Relaxed structures: Fm-3m GeTe(111) on R-3m YOF(0001)

6 cells of GeTe(111) on 8 of YOF(0001), with [1-21] along [1-210]; the film is strained by +4.0% and +4.0% in the plane and −3.3% along its normal. The learned potential PET-MAD placed the film on the substrate, for up to three pairs of terminations. DFT then relaxed up to 6 Å on each side of the interface, with the rest of the substrate held and the rest of the film rigid, and the same atoms of each slab alone.

The interface (48 F, 42 Ge, 48 O, 42 Te and 48 Y atoms), relaxed in r2SCAN+rVV10:
228
Lattice="7.5721 0 0 0 13.1152 0 0 0 56" pbc="T T F"
F 1.896 1.097 6.649
F 5.682 1.097 6.649
F 0.003 4.375 6.649
F 3.789 4.375 6.649
F 1.896 7.654 6.649
F 5.682 7.654 6.649
F 0.003 10.933 6.649
F 3.789 10.933 6.649
Y 0 2.186 7.712
Y 3.786 2.186 7.712
Y 1.893 5.464 7.712
Y 5.679 5.464 7.712
Y 0 8.743 7.712
Y 3.786 8.743 7.712
Y 1.893 12.022 7.712
Y 5.679 12.022 7.712
O 0.001 0 8.283
O 3.788 0 8.283
O 1.894 3.279 8.283
O 5.681 3.279 8.283
O 0.001 6.558 8.283
O 3.788 6.558 8.283
O 1.894 9.836 8.283
O 5.681 9.836 8.283
O 0.001 2.186 9.968
O 3.787 2.186 9.968
O 1.894 5.465 9.968
O 5.68 5.465 9.968
O 0.001 8.744 9.968
O 3.787 8.744 9.968
O 1.894 12.023 9.968
O 5.68 12.023 9.968
Y 3.785 0 10.53
Y 7.571 0 10.53
Y 1.892 3.279 10.53
Y 5.678 3.279 10.53
Y 3.785 6.558 10.53
Y 7.571 6.558 10.53
Y 1.892 9.837 10.53
Y 5.678 9.837 10.53
F 1.893 1.093 11.59
F 5.679 1.093 11.59
F 0 4.372 11.59
F 3.786 4.372 11.59
F 1.893 7.65 11.59
F 5.679 7.65 11.59
F 0 10.929 11.59
F 3.786 10.929 11.59
F 0 0 12.946
F 3.786 0 12.946
F 1.893 3.279 12.946
F 5.679 3.279 12.946
F 0 6.558 12.946
F 3.786 6.558 12.946
F 1.893 9.836 12.946
F 5.679 9.836 12.946
Y 1.893 1.093 13.993
Y 5.679 1.093 13.993
Y 0 4.372 13.993
Y 3.786 4.372 13.993
Y 1.893 7.65 13.993
Y 5.679 7.65 13.993
Y 0 10.929 13.993
Y 3.786 10.929 13.993
O 0 2.186 14.548
O 3.786 2.186 14.548
O 1.893 5.465 14.548
O 5.679 5.465 14.548
O 0 8.743 14.548
O 3.786 8.743 14.548
O 1.893 12.022 14.548
O 5.679 12.022 14.548
O 1.893 1.093 16.265
O 5.679 1.093 16.265
O 0 4.372 16.265
O 3.786 4.372 16.265
O 1.893 7.65 16.265
O 5.679 7.65 16.265
O 0 10.929 16.265
O 3.786 10.929 16.265
Y 0 2.186 16.821
Y 3.786 2.186 16.821
Y 1.893 5.465 16.821
Y 5.679 5.465 16.821
Y 0 8.743 16.821
Y 3.786 8.743 16.821
Y 1.893 12.022 16.821
Y 5.679 12.022 16.821
F 0 0 17.867
F 3.786 0 17.867
F 1.893 3.279 17.867
F 5.679 3.279 17.867
F 0 6.558 17.867
F 3.786 6.558 17.867
F 1.893 9.836 17.867
F 5.679 9.836 17.867
F 0.002 2.195 19.235
F 3.787 2.193 19.232
F 1.896 5.463 19.238
F 5.675 5.462 19.238
F 3.785 8.735 19.233
F 7.571 8.737 19.234
F 1.893 12.021 19.228
F 5.678 12.02 19.228
Y 1.89 3.279 20.286
Y 5.68 3.279 20.285
Y 3.785 6.552 20.29
Y 7.571 6.566 20.287
Y 1.891 9.833 20.282
Y 5.676 9.832 20.276
Y 0.003 13.113 20.275
Y 3.79 13.112 20.264
O 1.897 1.093 20.831
O 5.686 1.094 20.831
O 7.571 4.385 20.849
O 3.781 10.923 20.834
O 7.57 10.928 20.831
O 3.783 4.363 20.863
O 1.894 7.647 20.85
O 5.675 7.645 20.852
O 3.796 0.002 22.495
O 1.87 3.265 22.544
O 5.692 3.272 22.538
O 3.784 6.553 22.541
O 1.884 9.833 22.535
O 5.676 9.837 22.516
O 0.009 13.111 22.525
O 0 6.573 22.55
Y 1.915 1.077 23.077
Y 5.669 1.078 23.083
Y 3.787 4.36 23.114
Y 7.567 4.393 23.091
Y 1.903 7.654 23.109
Y 5.665 7.656 23.11
Y 3.791 10.927 23.086
Y 7.562 10.931 23.089
F 3.781 2.174 24.143
F 1.904 5.44 24.14
F 1.98 12.046 24.11
F 5.655 12.033 24.125
F 7.536 2.099 24.19
F 5.684 5.454 24.16
F 3.786 8.749 24.151
F 7.519 8.804 24.157
Ge 0.445 11.641 26.439
Ge 0.69 2.993 26.462
Ge 0.718 7.367 26.457
Te 1.796 0.696 27.579
Te 5.857 2.985 27.62
Te 5.87 7.36 27.613
Te 1.856 9.613 27.723
Te 1.956 5.261 27.814
Te 5.689 11.708 27.79
Ge 6.933 5.175 29.149
Ge 6.867 0.77 29.186
Ge 6.859 9.549 29.224
Ge 2.988 7.196 29.643
Ge 3.061 2.938 29.664
Ge 3.061 11.613 29.667
Te 4.39 5.134 31.045
Te 4.386 0.807 31.061
Te 0.705 2.953 31.095
Te 0.672 7.333 31.134
Te 4.396 9.565 31.091
Te 0.666 11.713 31.12
Ge 1.854 0.763 32.754
Ge 5.64 2.949 32.754
Ge 1.854 5.135 32.754
Ge 5.64 7.321 32.754
Ge 1.854 9.507 32.754
Ge 5.64 11.693 32.754
Te 6.902 0.763 34.413
Te 3.116 2.949 34.413
Te 6.902 5.135 34.413
Te 3.116 7.321 34.413
Te 6.902 9.507 34.413
Te 3.116 11.693 34.413
Ge 4.378 0.763 36.073
Ge 0.592 2.949 36.073
Ge 4.378 5.135 36.073
Ge 0.592 7.321 36.073
Ge 4.378 9.507 36.073
Ge 0.592 11.693 36.073
Te 1.854 0.763 37.732
Te 5.64 2.949 37.732
Te 1.854 5.135 37.732
Te 5.64 7.321 37.732
Te 1.854 9.507 37.732
Te 5.64 11.693 37.732
Ge 6.902 0.763 39.391
Ge 3.116 2.949 39.391
Ge 6.902 5.135 39.391
Ge 3.116 7.321 39.391
Ge 6.902 9.507 39.391
Ge 3.116 11.693 39.391
Te 4.378 0.763 41.051
Te 0.592 2.949 41.051
Te 4.378 5.135 41.051
Te 0.592 7.321 41.051
Te 4.378 9.507 41.051
Te 0.592 11.693 41.051
Ge 1.854 0.763 42.71
Ge 5.64 2.949 42.71
Ge 1.854 5.135 42.71
Ge 5.64 7.321 42.71
Ge 1.854 9.507 42.71
Ge 5.64 11.693 42.71
Te 3.003 2.951 44.364
Te 3.003 7.323 44.364
Te 3.003 11.694 44.364
Te 6.944 0.765 44.461
Te 6.944 5.137 44.461
Te 6.944 9.509 44.461
Ge 0.683 2.947 45.876
Ge 0.683 7.319 45.876
Ge 0.683 11.691 45.876
Ge 4.416 0.771 46.388
Ge 4.416 5.143 46.388
Ge 4.416 9.514 46.388
Te 1.906 0.777 47.886
Te 5.5 2.957 47.877
Te 1.906 5.148 47.886
Te 5.5 7.329 47.877
Te 1.906 9.52 47.886
Te 5.5 11.701 47.877
Ge 3.121 2.962 49.231
Ge 3.121 7.333 49.231
Ge 3.121 11.705 49.231

The strained slab of Fm-3m GeTe(111) alone (42 Ge and 42 Te atoms), relaxed in r2SCAN+rVV10:
84
Lattice="7.5721 0 0 0 13.1152 0 0 0 36" pbc="T T F"
Ge 0.613 2.94 6.665
Ge 0.616 7.312 6.664
Ge 0.614 11.685 6.665
Te 1.856 0.747 7.964
Te 5.825 2.942 7.955
Te 1.856 5.118 7.963
Te 5.829 7.313 7.957
Te 1.857 9.491 7.963
Te 5.827 11.687 7.957
Ge 6.912 0.755 9.449
Ge 6.913 5.124 9.448
Ge 6.913 9.499 9.448
Ge 3.044 2.969 9.922
Ge 3.045 7.34 9.921
Ge 3.044 11.712 9.921
Te 4.391 0.757 11.328
Te 4.391 5.13 11.328
Te 4.391 9.501 11.328
Te 0.694 2.949 11.39
Te 0.694 7.32 11.388
Te 0.694 11.692 11.389
Ge 1.869 0.764 13.017
Ge 5.654 2.95 13.017
Ge 1.869 5.136 13.017
Ge 5.654 7.322 13.017
Ge 1.869 9.508 13.017
Ge 5.654 11.694 13.017
Te 6.917 0.764 14.676
Te 3.131 2.95 14.676
Te 6.917 5.136 14.676
Te 3.131 7.322 14.676
Te 6.917 9.508 14.676
Te 3.131 11.694 14.676
Ge 4.393 0.764 16.336
Ge 0.607 2.95 16.336
Ge 4.393 5.136 16.336
Ge 0.607 7.322 16.336
Ge 4.393 9.508 16.336
Ge 0.607 11.694 16.336
Te 1.869 0.764 17.995
Te 5.654 2.95 17.995
Te 1.869 5.136 17.995
Te 5.654 7.322 17.995
Te 1.869 9.508 17.995
Te 5.654 11.694 17.995
Ge 6.917 0.764 19.654
Ge 3.131 2.95 19.654
Ge 6.917 5.136 19.654
Ge 3.131 7.322 19.654
Ge 6.917 9.508 19.654
Ge 3.131 11.694 19.654
Te 4.393 0.764 21.314
Te 0.607 2.95 21.314
Te 4.393 5.136 21.314
Te 0.607 7.322 21.314
Te 4.393 9.508 21.314
Te 0.607 11.694 21.314
Ge 1.869 0.764 22.973
Ge 5.654 2.95 22.973
Ge 1.869 5.136 22.973
Ge 5.654 7.322 22.973
Ge 1.869 9.508 22.973
Ge 5.654 11.694 22.973
Te 3.018 2.951 24.628
Te 3.018 7.323 24.628
Te 3.018 11.695 24.628
Te 6.958 0.766 24.724
Te 6.958 5.138 24.724
Te 6.958 9.509 24.724
Ge 0.697 2.948 26.139
Ge 0.697 7.32 26.139
Ge 0.697 11.691 26.139
Ge 4.43 0.772 26.651
Ge 4.43 5.143 26.651
Ge 4.43 9.515 26.651
Te 1.92 0.777 28.149
Te 5.514 2.958 28.14
Te 1.92 5.149 28.149
Te 5.514 7.33 28.14
Te 1.92 9.521 28.149
Te 5.514 11.701 28.14
Ge 3.135 2.962 29.494
Ge 3.135 7.334 29.494
Ge 3.135 11.706 29.494
